Relaxed structures from a DFT study of interstitial N at the 1/2⟨110⟩ 60° dislocation in Rh (Fm-3m)

They can include metastable forms and reference structures, such as a clean host or a free molecule. Learned potentials proposed many of the starting structures, and made any amorphous part.

The defect in the dipole's cell (NRh630), relaxed in PBEsol with the first 414 atoms held:
631
Lattice="40.6923 0 -0.6684 1.2043 26.2167 0.6924 0 0 8.0214" pbc="T T T"
Rh 39.639 9.877 -0.299
Rh 38.204 7.618 -0.202
Rh 35.098 9.699 -0.171
Rh 36.579 11.949 -0.233
Rh 33.527 14.043 -0.163
Rh 33.828 0.95 -0.06
Rh 30.61 3.037 -0.112
Rh 35.337 3.162 -0.056
Rh 27.461 5.187 -0.125
Rh 32.133 5.243 -0.098
Rh 36.815 5.379 -0.078
Rh 24.398 7.395 -0.107
Rh 29.011 7.377 -0.102
Rh 19.806 7.525 -0.113
Rh 33.62 7.463 -0.122
Rh 25.966 9.565 -0.075
Rh 30.534 9.587 -0.102
Rh 21.406 9.667 -0.066
Rh 27.502 11.751 -0.056
Rh 32.038 11.811 -0.119
Rh 29.014 13.962 -0.051
Rh 38.6 1.124 0.007
Rh 40.088 3.338 0.003
Rh 2.021 7.829 0.24
Rh 33.509 24.956 0.602
Rh 0.868 5.543 0.703
Rh 35.343 20.712 0.672
Rh 36.815 22.917 0.705
Rh 38.303 25.131 0.701
Rh 2.701 1.299 0.774
Rh 40.088 20.876 0.786
Rh 41.566 23.092 0.764
Rh 7.524 1.367 0.937
Rh 4.237 3.482 0.891
Rh 40.325 14.306 0.942
Rh 38.699 18.637 0.91
Rh 9.119 3.534 1.036
Rh 40.47 7.722 1.049
Rh 38.845 12.043 1.031
Rh 37.264 16.377 1.008
Rh 5.761 5.64 1.101
Rh 37.373 9.78 1.11
Rh 35.793 14.118 1.095
Rh 34.191 18.426 1.138
Rh 31.446 0.884 1.229
Rh 28.246 3.013 1.191
Rh 25.124 5.201 1.198
Rh 29.797 5.202 1.227
Rh 34.471 5.305 1.249
Rh 15.682 5.508 1.171
Rh 10.679 5.668 1.161
Rh 22.096 7.448 1.227
Rh 26.704 7.371 1.234
Rh 31.317 7.41 1.23
Rh 35.918 7.533 1.186
Rh 17.535 7.624 1.223
Rh 13.092 7.872 1.235
Rh 32.817 9.634 1.207
Rh 34.31 11.87 1.167
Rh 31.266 13.992 1.238
Rh 32.747 16.215 1.195
Rh 36.211 1.033 1.312
Rh 32.972 3.09 1.255
Rh 37.709 3.246 1.306
Rh 39.172 5.462 1.281
Rh 8.712 7.89 1.279
Rh 23.683 9.601 1.267
Rh 28.251 9.561 1.252
Rh 19.139 9.757 1.275
Rh 14.644 9.988 1.295
Rh 10.167 10.113 1.344
Rh 29.769 11.771 1.255
Rh 16.198 12.118 1.341
Rh 4.257 7.856 1.431
Rh 5.706 10.07 1.444
Rh 7.198 12.293 1.428
Rh 11.697 12.292 1.371
Rh 13.247 14.443 1.402
Rh 8.709 14.504 1.432
Rh 2.382 25.305 1.436
Rh 2.685 12.212 1.54
Rh 4.172 14.444 1.496
Rh 1.112 16.556 1.548
Rh 5.676 16.668 1.478
Rh 10.244 16.691 1.451
Rh 2.59 18.792 1.498
Rh 7.199 18.879 1.478
Rh 4.077 21.012 1.474
Rh 8.749 21.069 1.501
Rh 5.6 23.218 1.488
Rh 7.151 25.407 1.544
Rh 1.209 9.975 1.613
Rh 10.326 23.24 1.551
Rh 32.883 20.661 1.745
Rh 34.413 22.821 1.972
Rh 35.906 25.035 1.999
Rh 0.304 1.219 2.051
Rh 1.797 3.434 2.077
Rh 37.731 20.793 2.1
Rh 39.194 23.009 2.075
Rh 40.692 25.222 2.07
Rh 5.11 1.342 2.204
Rh 40.986 18.722 2.196
Rh 9.931 1.367 2.315
Rh 6.673 3.512 2.323
Rh 3.327 5.594 2.303
Rh 41.111 12.137 2.288
Rh 39.531 16.474 2.272
Rh 36.434 18.532 2.334
Rh 11.568 3.517 2.406
Rh 39.639 9.877 2.374
Rh 36.579 11.949 2.441
Rh 38.059 14.212 2.351
Rh 35.003 16.28 2.438
Rh 27.461 5.187 2.549
Rh 13.223 5.612 2.504
Rh 8.193 5.663 2.482
Rh 38.204 7.618 2.472
Rh 35.098 9.699 2.502
Rh 33.527 14.043 2.511
Rh 33.828 0.95 2.613
Rh 30.61 3.037 2.562
Rh 35.337 3.162 2.617
Rh 32.133 5.243 2.576
Rh 36.815 5.379 2.596
Rh 24.398 7.395 2.567
Rh 29.011 7.377 2.572
Rh 19.806 7.525 2.561
Rh 33.62 7.463 2.552
Rh 15.296 7.746 2.563
Rh 10.905 7.923 2.589
Rh 25.966 9.565 2.599
Rh 30.534 9.587 2.572
Rh 21.406 9.667 2.608
Rh 16.886 9.868 2.619
Rh 27.502 11.751 2.618
Rh 32.038 11.811 2.554
Rh 29.014 13.962 2.622
Rh 31.955 18.4 2.62
Rh 38.6 1.124 2.681
Rh 40.088 3.338 2.677
Rh 6.492 7.859 2.666
Rh 7.936 10.096 2.723
Rh 12.404 10.082 2.652
Rh 13.949 12.223 2.691
Rh 9.446 12.31 2.731
Rh 4.946 12.263 2.812
Rh 6.442 14.485 2.795
Rh 10.978 14.492 2.751
Rh 3.393 16.621 2.843
Rh 7.96 16.694 2.798
Rh 4.893 18.845 2.82
Rh 9.506 18.885 2.816
Rh 1.739 20.95 2.801
Rh 6.413 21.054 2.822
Rh 3.238 23.165 2.794
Rh 4.764 25.371 2.82
Rh 2.021 7.829 2.913
Rh 3.464 10.04 2.855
Rh 1.901 14.385 2.884
Rh 7.963 23.243 2.859
Rh 9.538 25.418 2.928
Rh 35.343 20.712 3.346
Rh 33.509 24.956 3.276
Rh 2.701 1.299 3.447
Rh 0.868 5.543 3.376
Rh 36.815 22.917 3.379
Rh 41.566 23.092 3.438
Rh 38.303 25.131 3.375
Rh 40.088 20.876 3.459
Rh 7.524 1.367 3.611
Rh 4.237 3.482 3.565
Rh 40.325 14.306 3.616
Rh 38.699 18.637 3.584
Rh 9.119 3.534 3.71
Rh 40.47 7.722 3.722
Rh 38.845 12.043 3.705
Rh 37.264 16.377 3.682
Rh 15.682 5.508 3.845
Rh 5.761 5.64 3.775
Rh 10.679 5.668 3.835
Rh 37.373 9.78 3.784
Rh 34.31 11.87 3.84
Rh 35.793 14.118 3.769
Rh 34.191 18.426 3.811
Rh 31.446 0.884 3.903
Rh 28.247 3.013 3.864
Rh 32.972 3.09 3.929
Rh 25.124 5.201 3.871
Rh 29.797 5.202 3.901
Rh 34.471 5.305 3.923
Rh 22.096 7.448 3.901
Rh 26.704 7.371 3.908
Rh 31.317 7.41 3.904
Rh 35.918 7.533 3.86
Rh 17.535 7.624 3.897
Rh 13.092 7.872 3.909
Rh 23.683 9.601 3.941
Rh 28.251 9.561 3.926
Rh 32.817 9.634 3.881
Rh 19.139 9.757 3.949
Rh 29.769 11.771 3.929
Rh 31.266 13.992 3.912
Rh 32.747 16.215 3.869
Rh 36.211 1.033 3.985
Rh 37.709 3.246 3.98
Rh 39.172 5.462 3.955
Rh 8.712 7.89 3.953
Rh 14.644 9.988 3.969
Rh 10.167 10.113 4.018
Rh 16.198 12.118 4.015
Rh 11.697 12.292 4.044
Rh 4.257 7.856 4.105
Rh 5.706 10.07 4.117
Rh 7.198 12.293 4.102
Rh 13.247 14.443 4.076
Rh 8.709 14.504 4.106
Rh 10.244 16.691 4.125
Rh 4.077 21.012 4.148
Rh 2.382 25.305 4.11
Rh 2.685 12.212 4.213
Rh 4.172 14.444 4.17
Rh 1.112 16.556 4.222
Rh 5.676 16.668 4.152
Rh 2.59 18.792 4.172
Rh 7.199 18.879 4.152
Rh 8.749 21.069 4.175
Rh 5.6 23.218 4.161
Rh 10.326 23.24 4.225
Rh 7.151 25.407 4.217
Rh 1.209 9.975 4.286
Rh 32.883 20.661 4.419
Rh 34.413 22.821 4.646
Rh 0.304 1.219 4.725
Rh 39.194 23.009 4.749
Rh 35.906 25.035 4.672
Rh 40.692 25.222 4.744
Rh 1.797 3.434 4.751
Rh 37.731 20.793 4.774
Rh 5.11 1.342 4.877
Rh 39.531 16.474 4.946
Rh 40.986 18.722 4.87
Rh 9.931 1.367 4.989
Rh 6.672 3.512 4.996
Rh 3.327 5.594 4.977
Rh 39.639 9.877 5.048
Rh 41.111 12.137 4.962
Rh 38.059 14.212 5.025
Rh 36.434 18.532 5.008
Rh 11.568 3.517 5.079
Rh 38.204 7.618 5.146
Rh 36.579 11.949 5.114
Rh 35.003 16.28 5.112
Rh 30.61 3.037 5.236
Rh 27.461 5.187 5.223
Rh 32.133 5.243 5.25
Rh 13.223 5.612 5.177
Rh 8.193 5.663 5.156
Rh 24.398 7.395 5.241
Rh 29.011 7.377 5.246
Rh 19.806 7.525 5.234
Rh 33.62 7.463 5.226
Rh 15.296 7.746 5.237
Rh 30.534 9.587 5.246
Rh 35.098 9.699 5.176
Rh 32.038 11.811 5.228
Rh 33.527 14.043 5.185
Rh 33.828 0.95 5.287
Rh 35.337 3.162 5.291
Rh 40.088 3.338 5.35
Rh 36.815 5.379 5.27
Rh 6.492 7.859 5.34
Rh 10.905 7.923 5.263
Rh 25.966 9.565 5.272
Rh 21.406 9.667 5.282
Rh 16.886 9.868 5.293
Rh 12.404 10.082 5.325
Rh 27.502 11.751 5.292
Rh 29.014 13.962 5.296
Rh 31.955 18.4 5.294
Rh 38.6 1.124 5.354
Rh 7.936 10.096 5.397
Rh 13.949 12.223 5.365
Rh 9.446 12.31 5.404
Rh 10.978 14.492 5.425
Rh 3.464 10.04 5.529
Rh 4.946 12.263 5.486
Rh 6.442 14.485 5.469
Rh 3.393 16.621 5.517
Rh 7.96 16.694 5.472
Rh 4.893 18.845 5.494
Rh 9.506 18.885 5.49
Rh 1.739 20.95 5.475
Rh 6.413 21.054 5.496
Rh 3.238 23.165 5.468
Rh 7.963 23.243 5.533
Rh 4.764 25.371 5.494
Rh 2.021 7.829 5.587
Rh 1.901 14.385 5.557
Rh 9.538 25.418 5.602
Rh 33.509 24.956 5.95
Rh 0.868 5.543 6.05
Rh 35.343 20.712 6.02
Rh 38.303 25.131 6.049
Rh 2.701 1.299 6.121
Rh 40.088 20.876 6.133
Rh 36.815 22.917 6.052
Rh 41.566 23.092 6.112
Rh 4.237 3.482 6.239
Rh 7.524 1.367 6.284
Rh 40.325 14.306 6.29
Rh 38.699 18.637 6.258
Rh 9.119 3.534 6.383
Rh 5.761 5.64 6.449
Rh 40.47 7.722 6.396
Rh 38.845 12.043 6.378
Rh 35.793 14.118 6.442
Rh 37.264 16.377 6.356
Rh 28.247 3.013 6.538
Rh 25.124 5.201 6.545
Rh 15.682 5.508 6.518
Rh 10.679 5.668 6.509
Rh 35.918 7.533 6.533
Rh 37.373 9.78 6.457
Rh 34.31 11.87 6.514
Rh 32.747 16.215 6.543
Rh 34.191 18.426 6.485
Rh 31.446 0.884 6.576
Rh 32.972 3.09 6.603
Rh 29.797 5.202 6.575
Rh 34.471 5.305 6.596
Rh 39.172 5.462 6.629
Rh 22.096 7.448 6.574
Rh 26.704 7.371 6.581
Rh 31.317 7.41 6.577
Rh 17.535 7.624 6.571
Rh 8.712 7.89 6.627
Rh 13.092 7.872 6.583
Rh 23.683 9.601 6.614
Rh 28.251 9.561 6.599
Rh 32.817 9.634 6.554
Rh 19.139 9.757 6.622
Rh 14.644 9.988 6.643
Rh 29.769 11.771 6.602
Rh 31.266 13.992 6.585
Rh 36.211 1.033 6.659
Rh 37.709 3.246 6.654
Rh 10.167 10.113 6.691
Rh 16.198 12.118 6.689
Rh 11.697 12.292 6.718
Rh 4.257 7.856 6.778
Rh 5.706 10.071 6.791
Rh 7.198 12.293 6.775
Rh 4.172 14.444 6.843
Rh 13.247 14.443 6.75
Rh 8.709 14.504 6.78
Rh 5.676 16.668 6.826
Rh 10.244 16.691 6.799
Rh 2.59 18.792 6.846
Rh 7.199 18.879 6.826
Rh 4.077 21.012 6.821
Rh 8.749 21.069 6.848
Rh 5.6 23.218 6.835
Rh 2.382 25.305 6.784
Rh 2.685 12.212 6.887
Rh 1.112 16.556 6.895
Rh 10.326 23.24 6.898
Rh 7.151 25.407 6.891
Rh 1.209 9.975 6.96
Rh 32.883 20.661 7.092
Rh 34.413 22.821 7.319
Rh 35.906 25.035 7.346
Rh 0.304 1.219 7.398
Rh 1.797 3.434 7.424
Rh 37.731 20.793 7.447
Rh 39.194 23.009 7.422
Rh 40.692 25.222 7.417
Rh 40.986 18.722 7.544
Rh 5.11 1.342 7.551
Rh 41.111 12.137 7.635
Rh 39.531 16.474 7.62
Rh 9.931 1.367 7.662
Rh 6.672 3.512 7.67
Rh 3.327 5.594 7.651
Rh 38.059 14.212 7.698
Rh 36.434 18.532 7.681
Rh 11.568 3.517 7.753
Rh 8.193 5.663 7.829
Rh 35.003 16.28 7.785
Rh 13.223 5.612 7.851
Rh 15.296 7.746 7.911
Rh 10.905 7.924 7.936
Rh 6.492 7.859 8.014
Rh 16.886 9.868 7.967
Rh 12.404 10.082 7.999
Rh 13.949 12.223 8.038
Rh 31.955 18.4 7.967
Rh 7.936 10.096 8.07
Rh 9.446 12.31 8.078
Rh 6.442 14.485 8.143
Rh 10.978 14.492 8.1
Rh 7.96 16.694 8.146
Rh 1.739 20.95 8.149
Rh 3.238 23.165 8.142
Rh 3.464 10.04 8.202
Rh 4.946 12.263 8.16
Rh 1.901 14.385 8.232
Rh 3.393 16.621 8.191
Rh 4.893 18.845 8.168
Rh 9.506 18.885 8.164
Rh 6.413 21.054 8.171
Rh 7.963 23.243 8.207
Rh 4.764 25.371 8.168
Rh 9.538 25.418 8.276
Rh 19.528 0.999 -0.274
Rh 24.299 0.86 -0.238
Rh 29.069 0.858 -0.164
Rh 25.887 3.02 -0.172
Rh 21.159 3.107 -0.206
Rh 22.783 5.242 -0.149
Rh 22.965 11.808 -0.027
Rh 24.512 13.96 0.004
Rh 26.032 16.152 0.027
Rh 23.076 18.34 0.145
Rh 27.486 18.374 0.094
Rh 25.702 20.598 0.235
Rh 20.472 20.711 0.239
Rh 30.473 20.616 0.285
Rh 22.277 22.822 0.327
Rh 27.17 22.753 0.362
Rh 23.904 24.923 0.379
Rh 31.988 22.779 0.487
Rh 28.718 24.909 0.451
Rh 17.131 1.116 1.045
Rh 12.33 1.323 1.007
Rh 26.681 0.846 1.128
Rh 21.918 0.906 1.079
Rh 23.524 3.047 1.145
Rh 18.784 3.199 1.118
Rh 13.991 3.428 1.092
Rh 20.436 5.309 1.181
Rh 25.235 11.762 1.297
Rh 20.699 11.89 1.32
Rh 26.763 13.952 1.318
Rh 28.266 16.165 1.324
Rh 22.257 14.018 1.358
Rh 17.759 14.249 1.382
Rh 23.8 16.156 1.394
Rh 19.309 16.374 1.429
Rh 14.797 16.587 1.442
Rh 29.714 18.393 1.382
Rh 25.274 18.354 1.458
Rh 20.89 18.481 1.484
Rh 16.387 18.726 1.492
Rh 11.807 18.861 1.484
Rh 18.102 20.852 1.549
Rh 13.418 21.012 1.528
Rh 23.119 20.601 1.561
Rh 28.079 20.599 1.578
Rh 19.792 22.947 1.639
Rh 15.047 23.143 1.589
Rh 11.919 25.399 1.623
Rh 24.708 22.732 1.661
Rh 29.575 22.758 1.74
Rh 26.303 24.898 1.749
Rh 21.488 25.01 1.697
Rh 16.681 25.252 1.663
Rh 31.113 24.922 1.851
Rh 24.296 0.857 2.435
Rh 19.533 0.995 2.398
Rh 14.732 1.229 2.365
Rh 16.392 3.316 2.443
Rh 29.066 0.856 2.509
Rh 25.884 3.018 2.501
Rh 21.159 3.107 2.468
Rh 22.783 5.243 2.525
Rh 18.075 5.401 2.512
Rh 22.966 11.807 2.647
Rh 30.502 16.184 2.605
Rh 18.443 11.996 2.666
Rh 24.512 13.96 2.678
Rh 20.006 14.127 2.707
Rh 15.506 14.357 2.73
Rh 26.035 16.151 2.701
Rh 21.554 16.246 2.751
Rh 17.06 16.493 2.774
Rh 12.523 16.654 2.783
Rh 23.086 18.345 2.808
Rh 27.483 18.378 2.769
Rh 18.655 18.625 2.827
Rh 14.102 18.806 2.824
Rh 25.636 20.591 2.89
Rh 20.524 20.733 2.884
Rh 15.751 20.941 2.875
Rh 11.081 21.055 2.853
Rh 17.415 23.051 2.94
Rh 12.68 23.208 2.91
Rh 30.481 20.617 2.958
Rh 27.145 22.741 3.028
Rh 22.234 22.785 2.967
Rh 19.08 25.142 3.015
Rh 14.298 25.34 2.982
Rh 23.896 24.918 3.058
Rh 28.708 24.903 3.123
Rh 31.993 22.78 3.161
Rh 17.13 1.117 3.717
Rh 12.33 1.323 3.681
Rh 26.681 0.846 3.801
Rh 21.918 0.905 3.751
Rh 23.523 3.048 3.819
Rh 18.784 3.2 3.791
Rh 13.991 3.428 3.766
Rh 20.436 5.309 3.854
Rh 25.235 11.762 3.972
Rh 20.699 11.89 3.993
Rh 22.257 14.019 4.031
Rh 26.763 13.952 3.991
Rh 28.267 16.165 3.997
Rh 17.758 14.249 4.056
Rh 23.801 16.157 4.067
Rh 19.309 16.374 4.102
Rh 14.797 16.587 4.116
Rh 25.275 18.352 4.132
Rh 29.715 18.393 4.054
Rh 20.89 18.481 4.157
Rh 16.387 18.725 4.161
Rh 11.807 18.86 4.157
Rh 23.115 20.592 4.18
Rh 28.087 20.597 4.243
Rh 18.106 20.849 4.211
Rh 13.418 21.012 4.201
Rh 24.715 22.726 4.329
Rh 19.79 22.942 4.271
Rh 15.046 23.143 4.263
Rh 16.68 25.252 4.335
Rh 11.919 25.399 4.296
Rh 29.58 22.759 4.41
Rh 26.303 24.898 4.42
Rh 21.483 25.006 4.377
Rh 31.115 24.923 4.523
Rh 14.731 1.229 5.039
Rh 24.298 0.86 5.106
Rh 19.528 1 5.069
Rh 21.159 3.108 5.141
Rh 16.394 3.313 5.117
Rh 29.069 0.859 5.183
Rh 25.886 3.021 5.175
Rh 22.783 5.242 5.199
Rh 18.075 5.4 5.186
Rh 22.965 11.808 5.321
Rh 18.443 11.996 5.339
Rh 30.502 16.184 5.279
Rh 24.512 13.96 5.352
Rh 20.005 14.122 5.38
Rh 15.506 14.356 5.403
Rh 21.552 16.24 5.423
Rh 26.034 16.151 5.376
Rh 17.06 16.494 5.447
Rh 27.486 18.374 5.443
Rh 12.524 16.654 5.457
Rh 23.08 18.341 5.474
Rh 18.654 18.63 5.501
Rh 14.103 18.807 5.498
Rh 25.712 20.598 5.545
Rh 20.493 20.709 5.533
Rh 15.757 20.941 5.543
Rh 11.082 21.055 5.527
Rh 30.474 20.616 5.632
Rh 22.303 22.818 5.603
Rh 17.416 23.051 5.61
Rh 12.683 23.207 5.583
Rh 27.179 22.751 5.699
Rh 23.906 24.922 5.738
Rh 19.079 25.14 5.684
Rh 14.297 25.341 5.655
Rh 31.988 22.779 5.834
Rh 28.721 24.91 5.796
Rh 21.919 0.909 6.426
Rh 17.13 1.116 6.392
Rh 12.33 1.323 6.355
Rh 13.991 3.428 6.44
Rh 26.686 0.851 6.475
Rh 23.524 3.048 6.493
Rh 18.783 3.2 6.466
Rh 20.437 5.31 6.528
Rh 25.235 11.762 6.645
Rh 20.699 11.889 6.667
Rh 22.257 14.02 6.705
Rh 26.763 13.952 6.666
Rh 17.759 14.248 6.73
Rh 23.799 16.16 6.741
Rh 28.266 16.165 6.672
Rh 29.717 18.393 6.728
Rh 19.306 16.363 6.776
Rh 14.797 16.586 6.79
Rh 20.878 18.444 6.829
Rh 25.272 18.373 6.806
Rh 16.386 18.724 6.837
Rh 11.807 18.86 6.831
Rh 23.389 20.526 6.877
Rh 28.086 20.598 6.923
Rh 18.07 20.842 6.888
Rh 13.417 21.012 6.875
N 21.729 21.477 6.937
Rh 15.043 23.143 6.937
Rh 24.813 22.766 7.014
Rh 19.735 22.972 6.966
Rh 21.479 25.038 7.049
Rh 16.681 25.25 7.01
Rh 11.919 25.398 6.97
Rh 29.579 22.761 7.086
Rh 26.327 24.917 7.096
Rh 31.117 24.924 7.198
Rh 14.731 1.229 7.713
Rh 16.394 3.313 7.79
Rh 18.075 5.4 7.86
Rh 18.443 11.995 8.013
Rh 30.502 16.184 7.953
Rh 20.005 14.121 8.056
Rh 15.506 14.356 8.077
Rh 21.552 16.237 8.1
Rh 17.06 16.494 8.123
Rh 12.524 16.654 8.131
Rh 18.653 18.63 8.175
Rh 14.103 18.807 8.172
Rh 15.756 20.941 8.224
Rh 11.082 21.055 8.201
Rh 17.414 23.051 8.291
Rh 12.683 23.207 8.258
Rh 14.297 25.341 8.329
Rh 19.079 25.137 8.365
